Relaxed structures from a DFT study of SiCl2 adsorbed on Si-terminated CoSi2(111) precovered with 10.8 O per nm²

They can include metastable forms and reference structures, such as a clean host or a free molecule. Learned potentials proposed many of the starting structures, and made any amorphous part.

A slab (Cl2Co36O12Si73), relaxed in rev-vdW-DF2 with the first 54 atoms held:
123
Lattice="11.3475 0 0 -5.6737 9.8272 0 0 0 27.5" pbc="T T F"
Si 0 2.184 6
Si 3.783 2.184 6
Si 7.565 2.184 6
Si -1.891 5.46 6
Si 1.891 5.46 6
Si 5.674 5.46 6
Si -3.782 8.735 6
Si 0 8.735 6
Si 3.783 8.735 6
Co 1.891 1.092 6.772
Co 5.674 1.092 6.772
Co 9.456 1.092 6.772
Co 0 4.368 6.772
Co 3.783 4.368 6.772
Co 7.565 4.368 6.772
Co -1.891 7.643 6.772
Co 1.891 7.643 6.772
Co 5.674 7.643 6.772
Si 0 0 7.544
Si 3.783 0 7.544
Si 7.565 0 7.544
Si -1.891 3.276 7.544
Si 1.891 3.276 7.544
Si 5.674 3.276 7.544
Si -3.783 6.552 7.544
Si 0 6.552 7.544
Si 3.783 6.552 7.544
Si 1.891 1.092 9.088
Si 5.674 1.092 9.088
Si 9.456 1.092 9.088
Si 0 4.368 9.088
Si 3.783 4.368 9.088
Si 7.565 4.368 9.088
Si -1.891 7.643 9.088
Si 1.891 7.643 9.088
Si 5.674 7.643 9.088
Co 0 0 9.861
Co 3.783 0 9.861
Co 7.565 0 9.861
Co -1.891 3.276 9.861
Co 1.891 3.276 9.861
Co 5.674 3.276 9.861
Co -3.783 6.552 9.861
Co 0 6.552 9.861
Co 3.783 6.552 9.861
Si 0 2.184 10.633
Si 3.783 2.184 10.633
Si 7.565 2.184 10.633
Si -1.891 5.46 10.633
Si 1.891 5.46 10.633
Si 5.674 5.46 10.633
Si -3.782 8.735 10.633
Si 0 8.735 10.633
Si 3.783 8.735 10.633
Si 7.593 0.002 12.183
Si -1.873 3.286 12.159
Si 1.931 3.265 12.162
Si 5.706 3.264 12.157
Si -3.754 6.53 12.175
Si 3.79 6.543 12.185
Si 0.035 6.561 12.169
Si -1.877 9.802 12.178
Si 5.648 9.811 12.162
Co 0.037 2.192 12.908
Co 3.828 2.158 12.924
Co 1.887 5.448 12.933
Co -1.849 5.464 12.923
Co 7.577 2.191 12.954
Co 5.71 5.414 12.994
Co -3.812 8.735 12.98
Co 0.026 8.76 12.962
Co 3.764 8.733 13.126
Si 3.797 4.351 13.605
Si 5.673 7.518 13.601
Si 1.939 1.125 13.669
Si 9.476 1.175 13.691
Si 7.601 4.376 13.704
Si -1.824 7.604 13.722
Si 5.696 1.111 13.795
Si -0.01 4.344 13.751
Si 1.807 7.556 13.836
Si 0.171 2.105 15.215
Si 3.779 2.278 15.234
Si 1.95 5.231 15.237
Si -1.891 5.36 15.207
Si -3.43 8.731 15.18
Co 5.737 9.084 15.169
Si 7.523 2.285 15.276
Si 0.082 8.752 15.286
Si 3.467 9.133 15.332
Co 4.039 4.554 15.758
Co 1.959 0.966 16.019
Co 9.526 1.381 15.973
Co -0.009 4.21 16.035
Co 7.394 4.447 15.973
Si 5.55 7.154 16.146
Co -1.762 7.549 16.119
Co 5.764 1.068 16.17
Co 0.837 6.87 16.27
Si 3.901 0.027 16.629
O 4.138 6.444 16.7
O 5.681 4.223 16.825
Si 2.802 7.531 16.901
Si 9.227 3.656 17.094
O 6.708 6.536 17.193
Si 5.177 2.799 17.45
O 1.224 3.822 17.428
Si -3.384 7.583 17.506
Si -0.985 6.109 17.647
Si 2.165 2.544 17.728
O 9.369 2.164 17.821
Si 9.184 0.281 18.036
Si 0.982 0.315 18.093
Si 6.813 0.686 18.146
O 3.715 2.973 18.198
O 0.465 6.533 18.168
O 3.12 8.428 18.237
O -1.793 4.813 18.304
O 10.756 0.131 18.538
O -3.95 8.693 18.56
O 1.585 1.584 18.97
Cl 6.499 2.72 19.287
Cl 0.168 9.348 19.57

A slab (Cl2Co36O12Si73), relaxed in rev-vdW-DF2 with the first 54 atoms held:
123
Lattice="11.3475 0 0 -5.6737 9.8272 0 0 0 27.5" pbc="T T F"
Si 0 2.184 6
Si 3.783 2.184 6
Si 7.565 2.184 6
Si -1.891 5.46 6
Si 1.891 5.46 6
Si 5.674 5.46 6
Si -3.782 8.735 6
Si 0 8.735 6
Si 3.783 8.735 6
Co 1.891 1.092 6.772
Co 5.674 1.092 6.772
Co 9.456 1.092 6.772
Co 0 4.368 6.772
Co 3.783 4.368 6.772
Co 7.565 4.368 6.772
Co -1.891 7.643 6.772
Co 1.891 7.643 6.772
Co 5.674 7.643 6.772
Si 0 0 7.544
Si 3.783 0 7.544
Si 7.565 0 7.544
Si -1.891 3.276 7.544
Si 1.891 3.276 7.544
Si 5.674 3.276 7.544
Si -3.783 6.552 7.544
Si 0 6.552 7.544
Si 3.783 6.552 7.544
Si 1.891 1.092 9.088
Si 5.674 1.092 9.088
Si 9.456 1.092 9.088
Si 0 4.368 9.088
Si 3.783 4.368 9.088
Si 7.565 4.368 9.088
Si -1.891 7.643 9.088
Si 1.891 7.643 9.088
Si 5.674 7.643 9.088
Co 0 0 9.861
Co 3.783 0 9.861
Co 7.565 0 9.861
Co -1.891 3.276 9.861
Co 1.891 3.276 9.861
Co 5.674 3.276 9.861
Co -3.783 6.552 9.861
Co 0 6.552 9.861
Co 3.783 6.552 9.861
Si 0 2.184 10.633
Si 3.783 2.184 10.633
Si 7.565 2.184 10.633
Si -1.891 5.46 10.633
Si 1.891 5.46 10.633
Si 5.674 5.46 10.633
Si -3.782 8.735 10.633
Si 0 8.735 10.633
Si 3.783 8.735 10.633
Si 7.597 0.011 12.181
Si 1.93 3.278 12.186
Si 5.718 3.32 12.158
Si 9.45 3.259 12.182
Si 0.067 6.531 12.176
Si 3.79 6.548 12.167
Si 7.55 6.534 12.156
Si -1.904 9.8 12.168
Si 5.671 9.8 12.166
Co 0.006 2.169 12.938
Co 3.851 2.172 12.937
Co -1.874 5.458 12.867
Co -3.827 8.675 12.944
Co 0.013 8.749 12.946
Co 7.552 2.196 13
Co 5.691 5.498 13.005
Co 3.804 8.724 12.992
Co 1.941 5.431 13.136
Si 1.889 1.078 13.637
Si -0.007 4.341 13.633
Si -1.893 7.607 13.644
Si 9.47 1.12 13.731
Si 3.878 4.359 13.723
Si 7.574 4.411 13.736
Si 1.879 7.627 13.693
Si 5.724 1.063 13.783
Si 5.615 7.556 14.004
Si 3.826 2.094 15.141
Si -1.798 5.489 15.144
Si -0.046 8.696 15.215
Si 3.553 8.691 15.227
Si -3.676 8.761 15.189
Si 0.129 2.243 15.334
Si 7.619 2.235 15.308
Co 5.304 5.477 15.485
Si 3.006 5.53 15.73
Co 0.28 4.592 15.791
Co 5.6 9.137 15.896
Co 1.99 1.094 15.966
Co 9.494 1.19 15.992
Co 7.692 4.401 15.953
Co 1.693 7.451 15.968
Co -1.935 7.619 15.979
Co 5.791 1.08 16.336
Si -1.652 3.501 16.604
O 2.093 4.332 16.647
Si -1.856 9.766 16.57
Si 1.93 9.624 16.691
Si 5.113 3.154 16.86
O 6.09 4.467 16.952
Si 5.646 7.144 17.037
O 0.516 6.324 17.185
Si 2.437 2.836 17.377
Si -1.046 6.126 17.621
Si 4.477 9.217 17.892
O 3.937 3.234 18.017
O -1.351 4.488 17.959
O 7.022 6.898 17.954
Si 1.303 0.637 18.136
Si -2.946 7.787 18.067
O 2.887 9.742 18.101
O 4.522 7.589 18.226
Si 6.134 1.173 18.456
O 1.631 2.202 18.691
O 11.166 0.295 18.817
O -3.345 9.258 18.757
O -1.776 6.941 18.9
Cl 7.181 2.628 19.448
Cl -0.226 9.744 19.9

A slab (Cl2Co36O12Si73), relaxed in rev-vdW-DF2 with the first 54 atoms held:
123
Lattice="11.3475 0 0 -5.6737 9.8272 0 0 0 27.5" pbc="T T F"
Si 0 2.184 6
Si 3.783 2.184 6
Si 7.565 2.184 6
Si -1.891 5.46 6
Si 1.891 5.46 6
Si 5.674 5.46 6
Si -3.782 8.735 6
Si 0 8.735 6
Si 3.783 8.735 6
Co 1.891 1.092 6.772
Co 5.674 1.092 6.772
Co 9.456 1.092 6.772
Co 0 4.368 6.772
Co 3.783 4.368 6.772
Co 7.565 4.368 6.772
Co -1.891 7.643 6.772
Co 1.891 7.643 6.772
Co 5.674 7.643 6.772
Si 0 0 7.544
Si 3.783 0 7.544
Si 7.565 0 7.544
Si -1.891 3.276 7.544
Si 1.891 3.276 7.544
Si 5.674 3.276 7.544
Si -3.783 6.552 7.544
Si 0 6.552 7.544
Si 3.783 6.552 7.544
Si 1.891 1.092 9.088
Si 5.674 1.092 9.088
Si 9.456 1.092 9.088
Si 0 4.368 9.088
Si 3.783 4.368 9.088
Si 7.565 4.368 9.088
Si -1.891 7.643 9.088
Si 1.891 7.643 9.088
Si 5.674 7.643 9.088
Co 0 0 9.861
Co 3.783 0 9.861
Co 7.565 0 9.861
Co -1.891 3.276 9.861
Co 1.891 3.276 9.861
Co 5.674 3.276 9.861
Co -3.783 6.552 9.861
Co 0 6.552 9.861
Co 3.783 6.552 9.861
Si 0 2.184 10.633
Si 3.783 2.184 10.633
Si 7.565 2.184 10.633
Si -1.891 5.46 10.633
Si 1.891 5.46 10.633
Si 5.674 5.46 10.633
Si -3.782 8.735 10.633
Si 0 8.735 10.633
Si 3.783 8.735 10.633
Si -0.003 0.025 12.136
Si 7.602 0.025 12.165
Si -1.854 3.267 12.15
Si 1.936 3.29 12.179
Si 5.695 3.292 12.161
Si 0.009 6.534 12.155
Si 3.759 6.527 12.201
Si 7.589 6.498 12.165
Si -1.828 9.798 12.163
Co 3.852 2.146 12.927
Co 0.05 2.196 12.928
Co -1.887 5.41 12.944
Co -3.772 8.742 12.916
Co 0.067 8.759 12.946
Co 7.582 2.207 12.957
Co 1.842 5.455 13.008
Co 5.664 5.432 13.107
Co 3.79 8.778 13.069
Si 5.687 7.593 13.411
Si 1.962 1.097 13.643
Si -1.8 7.59 13.639
Si 9.463 1.197 13.695
Si 3.728 4.332 13.66
Si 7.539 4.358 13.702
Si 5.729 1.082 13.79
Si -0.011 4.376 13.833
Si 1.857 7.561 13.751
Si -3.399 8.707 15.107
Co 5.779 9.046 15.073
Si 0.253 1.961 15.18
Si 3.781 2.154 15.208
Si -2.069 5.319 15.209
Si 7.505 2.313 15.292
Si 0.174 8.615 15.308
Si 3.519 9.159 15.279
Co 4.093 4.319 15.818
Si 5.596 6.948 15.76
Co 0.851 6.425 15.887
Co 9.543 1.436 15.999
Co 7.178 4.497 15.98
Co -1.75 7.499 15.988
Co 1.999 0.881 16.071
Co -0.375 3.98 16.056
Co 5.863 0.944 16.172
Si 1.913 4.471 16.239
O 4.127 6.328 16.261
Si 2.728 7.296 16.549
Si -1.699 9.724 16.592
O 6.692 6.378 16.928
O 5.59 4.145 17.126
Si 5.044 2.625 17.286
O -1.472 2.889 17.264
Si -3.413 7.427 17.332
Si -0.954 5.99 17.46
Si 8.607 3.9 17.569
O 1.672 3.72 17.737
Si 3.532 9.606 17.774
Si 2.321 2.202 17.942
Si 0.948 0.105 18.034
Si 6.998 0.646 18.045
O 0.491 6.429 17.968
O 3.047 8.012 18.021
O -2.086 5.196 18.437
O -4.044 8.441 18.442
O 5.018 9.769 18.437
O 3.889 2.449 18.451
O 1.507 1.298 19.064
Cl 7.608 2.785 19.2
Cl 0.431 9.713 19.76

A slab (Co36O12Si72), relaxed in rev-vdW-DF2 with the first 54 atoms held:
120
Lattice="11.3475 0 0 -5.6737 9.8272 0 0 0 27.5" pbc="T T F"
Si 0 2.184 6
Si 3.783 2.184 6
Si 7.565 2.184 6
Si -1.891 5.46 6
Si 1.891 5.46 6
Si 5.674 5.46 6
Si -3.782 8.735 6
Si 0 8.735 6
Si 3.783 8.735 6
Co 1.891 1.092 6.772
Co 5.674 1.092 6.772
Co 9.456 1.092 6.772
Co 0 4.368 6.772
Co 3.783 4.368 6.772
Co 7.565 4.368 6.772
Co -1.891 7.643 6.772
Co 1.891 7.643 6.772
Co 5.674 7.643 6.772
Si 0 0 7.544
Si 3.783 0 7.544
Si 7.565 0 7.544
Si -1.891 3.276 7.544
Si 1.891 3.276 7.544
Si 5.674 3.276 7.544
Si -3.783 6.552 7.544
Si 0 6.552 7.544
Si 3.783 6.552 7.544
Si 1.891 1.092 9.088
Si 5.674 1.092 9.088
Si 9.456 1.092 9.088
Si 0 4.368 9.088
Si 3.783 4.368 9.088
Si 7.565 4.368 9.088
Si -1.891 7.643 9.088
Si 1.891 7.643 9.088
Si 5.674 7.643 9.088
Co 0 0 9.861
Co 3.783 0 9.861
Co 7.565 0 9.861
Co -1.891 3.276 9.861
Co 1.891 3.276 9.861
Co 5.674 3.276 9.861
Co -3.783 6.552 9.861
Co 0 6.552 9.861
Co 3.783 6.552 9.861
Si 0 2.184 10.633
Si 3.783 2.184 10.633
Si 7.565 2.184 10.633
Si -1.891 5.46 10.633
Si 1.891 5.46 10.633
Si 5.674 5.46 10.633
Si -3.782 8.735 10.633
Si 0 8.735 10.633
Si 3.783 8.735 10.633
Si -0.02 6.491 12.141
Si -1.901 9.762 12.148
Si 1.892 9.815 12.134
Si 11.324 0 12.168
Si 9.462 3.249 12.175
Si 1.993 3.337 12.152
Si 5.743 3.283 12.187
Si 7.534 6.524 12.177
Si 3.777 6.582 12.2
Co 0.157 2.245 12.901
Co 3.839 2.159 12.875
Co -1.959 5.402 12.918
Co 0.003 8.683 12.869
Co 1.886 5.489 12.956
Co -3.855 8.709 13.013
Co 5.651 5.441 13.052
Co 7.613 2.114 13.185
Co 3.715 8.898 13.277
Si 5.635 1.026 13.534
Si 2.013 1.076 13.641
Si 5.589 7.579 13.631
Si 9.715 1.281 13.712
Si 3.751 4.346 13.684
Si 0.017 4.437 13.688
Si -1.835 7.562 13.662
Si 1.919 7.565 13.727
Si 7.513 4.401 13.825
Si 8.216 0.088 15.146
Si 3.896 2.166 15.138
Si 0.507 2.043 15.216
Si -1.951 5.411 15.208
Si 0.231 8.521 15.158
Si -3.363 8.695 15.191
Co 5.752 9.073 15.319
Si 7.745 2.546 15.519
Co 0.921 6.255 15.487
Co 6.114 0.944 15.727
Co 4.212 4.295 15.844
Co -0.239 4.008 15.875
Co 9.775 1.567 15.986
Co 2.204 0.876 16.103
Si 5.401 7.055 16.087
Co -1.569 7.507 16.087
Si 1.99 4.268 16.22
Co 7.465 4.601 16.263
Si -1.446 9.751 16.488
O 4.004 6.321 16.679
O 6.693 6.459 17.008
Si 2.409 7.04 16.98
Si 5.375 2.508 17.136
O 5.766 4.09 17.142
Si 4.394 9.463 17.087
O -1.113 2.881 17.365
Si -3.28 7.368 17.393
O 3.035 8.544 17.401
Si -2.002 4.267 17.484
Si -0.075 6.283 17.501
O 2.113 3.715 17.83
Si 2.655 2.16 17.986
Si 1.282 0.102 18.142
O 1.354 6.741 18.29
O 4.284 2.22 18.358
O -1.041 5.297 18.446
O 5.322 9.706 18.428
O -3.75 8.429 18.544
O 1.859 1.289 19.159
